Relaxed surfaces of Ra2GeO4 (Pnma)

Miller indices refer to the conventional cell with roughly a = 7.9 Å, b = 6.1 Å, c = 10.7 Å. A slab's termination, or an adsorbate's site, needn't be the most stable one. Unless it was free, the lattice is the bulk crystal's, which may come from another functional.

A (001) slab (4 Ge, 16 O and 8 Ra atoms), relaxed in r2SCAN:
28
Lattice="6.047 0 0 0 7.8245 0 0 0 25.4916" pbc="T T F"
Ra 1.512 3.538 8.08
O 3.069 1.497 8.684
O 6.002 1.497 8.684
O 1.512 6.009 9.042
O 4.535 3.975 9.082
Ra 4.535 6.738 9.174
Ge 4.535 2.223 9.31
Ge 1.512 5.647 10.763
Ra 1.512 1.197 11.039
O 4.535 1.669 11.013
O 1.512 3.898 11.004
O 0.079 6.394 11.492
O 2.945 6.394 11.492
Ra 4.535 4.084 12.181
Ra 4.535 0.172 13.31
O 0.079 2.482 13.999
O 2.945 2.482 13.999
Ra 1.512 5.11 14.452
O 4.535 5.581 14.479
O 1.512 7.81 14.488
Ge 1.512 1.734 14.729
Ge 4.535 6.135 16.181
Ra 4.535 2.826 16.318
O 4.535 0.063 16.41
O 1.512 2.097 16.449
O 3.069 5.409 16.807
O 6.002 5.409 16.807
Ra 1.512 7.45 17.412

A (100) slab (16 Ge, 64 O and 32 Ra atoms), relaxed in r2SCAN with the first 48 atoms held:
112
Lattice="10.7253 0 0 0 12.0941 0 0 0 31.6746" pbc="T T F"
Ra 9.855 4.535 13.166
Ra 9.855 10.582 13.166
O 1.605 0.064 13.43
O 9.92 1.512 13.413
O 1.605 2.96 13.43
O 1.605 6.111 13.43
O 9.92 7.559 13.413
O 1.605 9.007 13.43
Ge 6.206 4.535 13.682
Ge 6.206 10.582 13.682
Ge 0.844 1.512 14.08
Ge 0.844 7.559 14.08
O 6.968 3.087 14.332
O 4.557 4.535 14.349
O 6.968 5.983 14.332
O 6.968 9.134 14.332
O 4.557 10.582 14.349
O 6.968 12.03 14.332
Ra 4.492 1.512 14.596
Ra 4.492 7.559 14.596
O 0.887 1.512 15.833
Ra 2.104 4.535 15.785
O 9.838 4.535 15.841
O 0.887 7.559 15.833
Ra 2.104 10.582 15.785
O 9.838 10.582 15.841
Ra 8.621 1.512 15.89
Ra 8.621 7.559 15.89
Ra 6.233 4.535 17.078
Ra 6.233 10.582 17.078
O 3.758 0.064 17.342
O 6.168 1.512 17.326
O 3.758 2.96 17.342
O 3.758 6.111 17.342
O 6.168 7.559 17.326
O 3.758 9.007 17.342
Ge 9.882 4.535 17.595
Ge 9.882 10.582 17.595
Ge 4.519 1.512 17.992
Ge 4.519 7.559 17.992
O 9.12 3.087 18.245
O 9.12 5.983 18.245
O 9.12 9.134 18.245
O 9.12 12.03 18.245
O 0.806 4.535 18.261
O 0.806 10.582 18.261
Ra 0.87 1.512 18.509
Ra 0.87 7.559 18.509
Ra 2.233 4.621 8.126
O 10.337 4.687 8.1
Ra 2.229 10.683 8.125
O 10.334 10.731 8.101
O 4.153 3.289 9.423
Ra 6.702 4.497 9.383
O 4.132 9.336 9.426
Ra 6.698 10.521 9.381
O 2.976 0.641 9.478
O 5.909 0.974 9.525
O 2.992 6.669 9.482
O 5.921 7.053 9.527
Ge 10.028 4.488 9.789
Ge 10.026 10.534 9.791
Ge 4.357 1.619 10.033
Ge 4.357 7.669 10.036
O 9.084 3.106 10.354
O 9.09 9.148 10.356
O 0.947 4.3 10.494
O 0.945 10.356 10.496
O 9.252 5.847 10.62
O 9.244 11.89 10.619
Ra 0.668 1.48 10.824
Ra 0.676 7.528 10.822
O 4.348 1.652 11.812
O 4.346 7.7 11.815
Ra 7.406 1.461 11.852
Ra 3.299 4.56 11.875
O 6.285 4.558 11.931
Ra 7.412 7.512 11.861
Ra 3.298 10.61 11.876
O 6.286 10.599 11.931
O 4.44 1.492 19.744
O 4.44 7.54 19.744
Ra 7.427 1.486 19.799
Ra 3.316 4.585 19.819
Ra 7.427 7.532 19.799
Ra 3.315 10.631 19.817
O 6.378 4.395 19.861
O 6.378 10.442 19.861
Ra 10.054 4.567 20.852
Ra 10.052 10.613 20.852
O 1.476 0.202 21.055
O 1.477 6.249 21.055
O 9.778 1.743 21.18
O 9.779 7.789 21.18
O 1.639 2.943 21.319
O 1.637 8.991 21.319
Ge 6.368 4.427 21.641
Ge 6.368 10.473 21.64
Ge 0.698 1.56 21.885
Ge 0.698 7.607 21.884
O 4.811 5.06 22.149
O 4.808 11.1 22.148
O 7.743 5.413 22.195
O 6.585 8.805 22.25
O 7.739 11.465 22.194
Ra 4.025 1.559 22.292
O 6.58 2.758 22.25
Ra 4.025 7.611 22.293
Ra 8.493 1.42 23.549
Ra 8.494 7.464 23.549
O 0.389 1.362 23.574
O 0.39 7.409 23.574

A (010) slab (8 Ge, 32 O and 16 Ra atoms), relaxed in r2SCAN with the first 24 atoms held:
56
Lattice="7.8245 0 0 0 10.7253 0 0 0 27.8862" pbc="T T F"
O 1.488 0.806 12.431
Ra 3.965 2.104 12.431
Ra 0.053 3.258 12.431
O 5.401 4.557 12.431
Ra 2.671 6.233 12.431
Ge 6.067 6.206 12.431
O 7.82 6.25 12.431
O 3.908 9.838 12.431
Ge 2.155 9.882 12.431
Ra 6.584 9.855 12.431
O 5.417 6.968 13.879
O 1.505 9.12 13.879
O 6.32 1.605 14.007
O 2.407 3.758 14.007
Ge 5.67 0.844 15.455
Ra 1.241 0.87 15.455
O 3.916 0.887 15.455
O 0.004 4.476 15.455
Ge 1.757 4.519 15.455
Ra 5.153 4.492 15.455
O 2.424 6.168 15.455
Ra 7.772 7.467 15.455
Ra 3.859 8.621 15.455
O 6.336 9.92 15.455
O 6.637 1.64 8.174
O 2.725 3.722 8.174
Ra 1.448 1.532 9.092
Ra 5.361 3.831 9.092
O 4.045 0.71 9.301
O 0.132 4.653 9.301
Ge 5.821 0.686 9.379
Ge 1.909 4.677 9.379
O 2.458 6.347 9.547
O 6.371 9.741 9.547
Ra 7.788 7.427 9.637
Ra 3.875 8.66 9.637
O 6.248 1.549 10.892
O 2.336 3.813 10.892
O 5.483 7.058 10.996
O 1.571 9.03 10.996
O 6.254 1.696 16.89
O 2.341 3.667 16.89
O 5.489 6.912 16.995
O 1.576 9.176 16.995
Ra 3.949 2.065 18.25
Ra 0.037 3.298 18.25
O 1.454 0.984 18.34
O 5.366 4.378 18.34
Ge 5.915 6.049 18.507
Ge 2.003 10.039 18.507
O 7.692 6.073 18.585
O 3.78 10.015 18.585
Ra 2.464 6.894 18.794
Ra 6.376 9.194 18.794
O 5.1 7.003 19.712
O 1.187 9.085 19.712

A (101) slab (8 Ge, 32 O and 16 Ra atoms), relaxed in r2SCAN with the first 24 atoms held:
56
Lattice="6.047 0 0 0 13.2761 0 0 0 28.0227" pbc="T T F"
Ge 1.512 6.05 11.773
O 0.064 7.048 11.85
O 2.96 7.048 11.85
Ra 1.512 2.601 12.048
Ra 4.535 9.301 12.134
O 1.512 13.05 12.334
Ra 4.535 13.248 12.496
Ge 1.512 11.325 12.768
O 1.512 5.11 13.284
Ra 4.535 5.204 13.522
O 0.064 11.093 13.741
O 2.96 11.093 13.741
O 3.087 2.183 14.281
O 5.983 2.183 14.281
Ra 1.512 8.073 14.501
O 4.535 8.166 14.739
Ge 4.535 1.952 15.255
Ra 1.512 0.028 15.527
O 4.535 0.226 15.689
Ra 1.512 3.975 15.889
Ra 4.535 10.675 15.974
O 3.087 6.228 16.173
O 5.983 6.228 16.173
Ge 4.535 7.227 16.249
O 0.018 10.88 8.214
O 3.005 10.88 8.214
Ra 1.512 3.416 8.3
O 4.535 3.852 8.429
Ge 4.535 10.623 8.996
Ra 1.512 8.958 9.124
O 4.535 8.851 9.423
Ra 1.512 12.667 9.506
O 3.036 1.829 9.797
O 6.035 1.829 9.797
Ge 4.535 2.755 9.827
Ra 4.535 6.19 9.791
O 1.512 5.187 10.216
O 4.535 11.586 10.504
O 4.535 3.735 11.315
O 1.512 10.24 11.392
O 4.535 3.036 16.631
O 1.512 9.541 16.708
O 1.512 1.69 17.519
O 4.535 8.089 17.807
Ra 1.512 7.086 18.232
Ge 1.512 10.521 18.196
O 0.013 11.448 18.226
O 3.011 11.448 18.226
Ra 4.535 0.609 18.517
O 1.512 4.425 18.6
Ra 4.535 4.319 18.899
Ge 1.512 2.653 19.027
O 1.512 9.424 19.594
Ra 4.535 9.861 19.723
O 3.042 2.396 19.809
O 6.029 2.396 19.809
